Orthorhombic Ba2Mg4CoPt from first principles

This crystal was derived from BaMg2Pt (Cmcm; itself a constructed crystal) by making a 1 + 1 superlattice of Pt and Co (001) planes (on the ordered crystal's own axes).

PBEsol: plane-wave DFT (our DFT code), gave the structure
HSE06: hybrid DFT (our DFT code), at the PBEsol geometry
MACE-MPA-0: machine-learned potential, relaxed for itself
r2SCAN: meta-GGA DFT (VASP), at the PBEsol geometry

Computing times, on virtual CPUs of a shared AMD EPYC server
Method | k-points | One run
PBEsol (our DFT code) | 9×9×5 | 2.9 min on 2 CPUs
r2SCAN (VASP) | 9×9×5 | not given
mBEEF (VASP) | 9×9×5 | not given
HSE06 (our DFT code) | 9×9×5 | 5.7 min on 16 CPUs
MACE-MPA-0 | n/a | under 1 s on 1 CPU
PBEsol+DMFT (w2dynamics) | 8×8×4 | not given
One run is the wall time to compute the 8-atom cell from scratch, at fixed geometry with those k-points, plus any analysis of its bands, orbitals and charges, which differs between methods. DMFT's k-points and times are for primitive cells, which can have fewer atoms, and one run covers its bands and all the iterations of its loop.

HSE06 tends to make a metal's bands too wide and its moments too large, so a GGA is often nearer to measurement. The density of states is a broadened average over interpolated bands, and can be 20% or more from the value at the Fermi level itself. The spins were started parallel, and another order may lie lower.

The crystal is orthorhombic (Amm2). Its primitive cell in fractional coordinates:
a, b, c = 4.367, 6.066, 8.142 Å; α, β, γ = 90°, 90°, 111.1°
Mg 0.3265 0.653 0.0668
Mg 0.6745 0.3491 0.9416
Mg 0.6745 0.3491 0.5584
Mg 0.3265 0.653 0.4332
Ba 0.0469 0.0937 0.25
Ba 0.9489 0.8977 0.75
Co 0.7738 0.5476 0.25
Pt 0.2284 0.4569 0.75

At 0 K, MACE-MPA-0 finds no imaginary vibration in a supercell of 32 atoms.

Property | Method and value
Formation energy (eV/atom) | PBEsol gives −0.198, MACE-MPA-0 gives −0.232
Spin moment per atom (μB) | PBEsol gives 0.04, HSE06 gives 0.21, r2SCAN gives 0.19
Volume per atom (Å³) | PBEsol gives 25.15, MACE-MPA-0 gives 26.92
Bulk modulus (GPa) | MACE-MPA-0 gives 35
Density of states within 0.4 eV of E_F (states/eV per atom) | PBEsol gives 0.79, HSE06 gives 0.47, r2SCAN gives 0.56

It has no band gap in PBEsol. It has none in HSE06 either. OFR2 in the program VASP has no result, as it failed a test of convergence. Dynamical mean-field theory (PBEsol+DMFT in w2dynamics; U = 7.3 eV and J = 0.88 eV on Co d) describes the paramagnet at 600 K. Such results depend on U and J. The paramagnet is a Fermi liquid. It has a mass enhancement of 1.4 and no large unscreened d moment.